Relaxed surfaces of Ti7WN8 (Fm-3m)

Miller indices refer to the conventional cell with roughly a = 8.5 Å. A slab's termination, or an adsorbate's site, needn't be the most stable one. Unless it was free, the lattice is the bulk crystal's, which may come from another functional.

A (100) slab with H added as an adsorbate (1 H, 16 N, 14 Ti and 2 W atoms), relaxed in r2SCAN with the first 16 atoms held:
33
Lattice="5.9991 0 0 0 5.9991 0 0 0 21.1282" pbc="T T F"
N 0 0 6.004
N 3 0 6.121
N 0 3 6.121
N 3 3 6.153
Ti 1.476 1.476 6.27
Ti 4.523 1.476 6.27
Ti 1.476 4.523 6.27
Ti 4.523 4.523 6.27
W 0 0 8.266
Ti 3 0 8.266
N 1.518 1.518 8.266
N 4.482 1.518 8.266
Ti 0 3 8.266
Ti 3 3 8.266
N 1.518 4.482 8.266
N 4.482 4.482 8.266
N 3.001 3 10.287
N 0.001 0 10.435
N 3 0 10.435
Ti 1.55 1.55 10.433
Ti 4.45 1.549 10.432
N 0.001 3 10.435
Ti 1.55 4.449 10.433
Ti 4.45 4.45 10.432
Ti 0.003 0 12.418
Ti 3.001 0 12.432
Ti 0 3 12.432
W 2.999 3 12.507
N 1.48 1.479 12.575
N 4.52 1.479 12.573
N 1.48 4.52 12.575
N 4.52 4.52 12.573
H 2.999 3 14.24

A (100) slab with N added as an adsorbate (17 N, 14 Ti and 2 W atoms), relaxed in r2SCAN with the first 16 atoms held:
33
Lattice="5.9991 0 0 0 5.9991 0 0 0 21.1282" pbc="T T F"
N 0 0 6.004
N 3 0 6.121
N 0 3 6.121
N 3 3 6.153
Ti 1.476 1.476 6.27
Ti 4.523 1.476 6.27
Ti 1.476 4.523 6.27
Ti 4.523 4.523 6.27
W 0 0 8.266
Ti 3 0 8.266
N 1.518 1.518 8.266
N 4.482 1.518 8.266
Ti 0 3 8.266
Ti 3 3 8.266
N 1.518 4.482 8.266
N 4.482 4.482 8.266
N 2.999 0 10.41
Ti 1.542 1.542 10.367
Ti 4.457 1.542 10.367
N 0 3 10.41
N 2.999 3 10.369
Ti 1.542 4.457 10.367
Ti 4.457 4.457 10.367
N 0 0 10.458
Ti 0 0 12.4
Ti 2.999 0 12.402
Ti 5.998 3 12.402
N 1.495 1.496 12.517
N 4.502 1.496 12.516
N 1.495 4.503 12.517
N 4.502 4.503 12.516
W 2.997 3 13.035
N 2.997 3 14.708

A (100) slab (16 N, 14 Ti and 2 W atoms), relaxed in r2SCAN with the first 16 atoms held:
32
Lattice="5.9991 0 0 0 5.9991 0 0 0 21.1282" pbc="T T F"
N 0 0 6.004
N 3 0 6.121
N 0 3 6.121
N 3 3 6.153
Ti 1.476 1.476 6.27
Ti 4.523 1.476 6.27
Ti 1.476 4.523 6.27
Ti 4.523 4.523 6.27
W 0 0 8.266
Ti 3 0 8.266
N 1.518 1.518 8.266
N 4.482 1.518 8.266
Ti 0 3 8.266
Ti 3 3 8.266
N 1.518 4.482 8.266
N 4.482 4.482 8.266
N 3.003 3 10.327
N 0.001 0 10.428
N 2.999 0 10.417
Ti 1.52 1.521 10.427
Ti 4.481 1.518 10.42
N 0 3 10.417
Ti 1.52 4.478 10.427
Ti 4.481 4.481 10.42
W 2.985 3 12.349
Ti 0.004 0 12.434
Ti 2.999 0 12.412
Ti 5.998 3 12.412
N 1.489 1.492 12.611
N 4.503 1.494 12.601
N 1.489 4.507 12.611
N 4.503 4.505 12.601

A (100) slab (16 N, 14 Ti and 2 W atoms), relaxed in HSE06+D4 with the first 16 atoms held:
32
Lattice="5.9991 0 0 0 5.9991 0 0 0 21.1282" pbc="T T F"
N 0 0 6.004
N 3 0 6.121
N 0 3 6.121
N 3 3 6.153
Ti 1.476 1.476 6.27
Ti 4.523 1.476 6.27
Ti 1.476 4.523 6.27
Ti 4.523 4.523 6.27
W 0 0 8.266
Ti 3 0 8.266
N 1.518 1.518 8.266
N 4.482 1.518 8.266
Ti 0 3 8.266
Ti 3 3 8.266
N 1.518 4.482 8.266
N 4.482 4.482 8.266
N 3 3 10.245
N 0 0 10.411
N 3 0 10.38
Ti 1.536 1.536 10.355
Ti 4.463 1.536 10.355
N 0 3 10.38
Ti 1.536 4.463 10.355
Ti 4.463 4.463 10.355
Ti 0 0 12.349
Ti 3 0 12.325
Ti 0 3 12.325
W 3 3 12.261
N 1.481 1.481 12.511
N 4.519 1.481 12.511
N 1.481 4.519 12.511
N 4.519 4.519 12.511

A (100) slab with H added as an adsorbate (1 H, 16 N, 14 Ti and 2 W atoms), relaxed in HSE06+D4 with the first 16 atoms held:
33
Lattice="5.9991 0 0 0 5.9991 0 0 0 21.1282" pbc="T T F"
N 0 0 6.004
N 3 0 6.121
N 0 3 6.121
N 3 3 6.153
Ti 1.476 1.476 6.27
Ti 4.523 1.476 6.27
Ti 1.476 4.523 6.27
Ti 4.523 4.523 6.27
W 0 0 8.266
Ti 3 0 8.266
N 1.518 1.518 8.266
N 4.482 1.518 8.266
Ti 0 3 8.266
Ti 3 3 8.266
N 1.518 4.482 8.266
N 4.482 4.482 8.266
N 2.998 3 10.221
N 2.999 0 10.398
N 5.998 0 10.415
Ti 1.562 1.562 10.37
Ti 4.435 1.563 10.372
N -0.001 3 10.398
Ti 1.562 4.437 10.37
Ti 4.435 4.436 10.372
Ti 2.996 0 12.35
Ti 5.995 0 12.336
Ti 0.003 3 12.35
W 3.002 3 12.398
N 1.469 1.469 12.485
N 4.53 1.469 12.487
N 1.469 4.53 12.485
N 4.53 4.53 12.487
H 3 3 14.134

A (100) slab with N added as an adsorbate (17 N, 14 Ti and 2 W atoms), relaxed in HSE06+D4 with the first 16 atoms held:
33
Lattice="5.9991 0 0 0 5.9991 0 0 0 21.1282" pbc="T T F"
N 0 0 6.004
N 3 0 6.121
N 0 3 6.121
N 3 3 6.153
Ti 1.476 1.476 6.27
Ti 4.523 1.476 6.27
Ti 1.476 4.523 6.27
Ti 4.523 4.523 6.27
W 0 0 8.266
Ti 3 0 8.266
N 1.518 1.518 8.266
N 4.482 1.518 8.266
Ti 0 3 8.266
Ti 3 3 8.266
N 1.518 4.482 8.266
N 4.482 4.482 8.266
Ti 1.555 1.556 10.295
Ti 4.443 1.556 10.295
N 2.999 3 10.345
Ti 1.555 4.444 10.295
Ti 4.443 4.444 10.295
N 0 0 10.437
N 2.999 0 10.384
N 0 3 10.384
Ti 0 0 12.319
Ti 3 0 12.314
Ti 5.997 3 12.314
N 1.487 1.488 12.439
N 4.511 1.487 12.438
N 1.487 4.512 12.439
N 4.511 4.512 12.438
W 2.998 3 12.927
N 2.998 3 14.593

A (100) slab with O added as an adsorbate (16 N, 1 O, 14 Ti and 2 W atoms), relaxed in r2SCAN with the first 16 atoms held:
33
Lattice="5.9991 0 0 0 5.9991 0 0 0 21.1282" pbc="T T F"
N 0 0 6.004
N 3 0 6.121
N 0 3 6.121
N 3 3 6.153
Ti 1.476 1.476 6.27
Ti 4.523 1.476 6.27
Ti 1.476 4.523 6.27
Ti 4.523 4.523 6.27
W 0 0 8.266
Ti 3 0 8.266
N 1.518 1.518 8.266
N 4.482 1.518 8.266
Ti 0 3 8.266
Ti 3 3 8.266
N 1.518 4.482 8.266
N 4.482 4.482 8.266
N 0 0 10.439
N 2.999 0 10.4
Ti 1.533 1.533 10.376
Ti 4.467 1.532 10.376
N 0 3 10.4
N 3 3 10.422
Ti 1.533 4.466 10.376
Ti 4.467 4.467 10.376
Ti 0.001 0 12.387
Ti 2.999 0 12.392
Ti 5.998 3 12.392
N 1.505 1.506 12.527
N 4.494 1.504 12.528
N 1.505 4.493 12.527
N 4.494 4.495 12.528
W 3 3 12.916
O 3.002 3 14.614

A (100) slab with O added as an adsorbate (16 N, 1 O, 14 Ti and 2 W atoms), relaxed in HSE06+D4 with the first 16 atoms held:
33
Lattice="5.9991 0 0 0 5.9991 0 0 0 21.1282" pbc="T T F"
N 0 0 6.004
N 3 0 6.121
N 0 3 6.121
N 3 3 6.153
Ti 1.476 1.476 6.27
Ti 4.523 1.476 6.27
Ti 1.476 4.523 6.27
Ti 4.523 4.523 6.27
W 0 0 8.266
Ti 3 0 8.266
N 1.518 1.518 8.266
N 4.482 1.518 8.266
Ti 0 3 8.266
Ti 3 3 8.266
N 1.518 4.482 8.266
N 4.482 4.482 8.266
Ti 1.553 1.553 10.289
Ti 4.446 1.553 10.289
Ti 1.553 4.446 10.289
Ti 4.446 4.446 10.289
N 0 0 10.429
N 2.999 0 10.372
N 0 3 10.372
N 2.999 3 10.406
Ti 0 0 12.301
Ti 3 0 12.295
Ti 5.998 3 12.295
N 1.483 1.483 12.435
N 4.516 1.483 12.436
N 1.483 4.516 12.435
N 4.516 4.517 12.436
W 3.001 3 12.805
O 3 3 14.492

A (100) slab with CO added as an adsorbate (1 C, 16 N, 1 O, 14 Ti and 2 W atoms), relaxed in RPBE with the first 16 atoms held:
34
Lattice="6.0577 0 0 0 6.0577 0 0 0 21.1833" pbc="T T F"
N 0 0 5.997
N 3.029 0 6.103
N 0 3.029 6.103
N 3.029 3.029 6.137
Ti 1.492 1.492 6.266
Ti 4.566 1.492 6.266
Ti 1.492 4.566 6.266
Ti 4.566 4.566 6.266
W 0 0 8.28
Ti 3.029 0 8.28
N 1.527 1.527 8.28
N 4.53 1.527 8.28
Ti 0 3.029 8.28
Ti 3.029 3.029 8.28
N 1.527 4.53 8.28
N 4.53 4.53 8.28
N 0 0 10.449
Ti 1.555 1.555 10.437
Ti 4.502 1.555 10.437
N 3.029 3.029 10.383
Ti 1.556 4.502 10.438
Ti 4.502 4.502 10.437
N 3.029 0 10.457
N 0 3.029 10.457
Ti 0 0 12.444
Ti 3.029 0 12.455
Ti 0 3.029 12.455
N 1.477 1.477 12.599
N 4.581 1.477 12.598
N 1.477 4.581 12.599
N 4.581 4.581 12.598
W 3.028 3.029 12.655
C 3.029 3.026 14.642
O 3.03 3.024 15.815
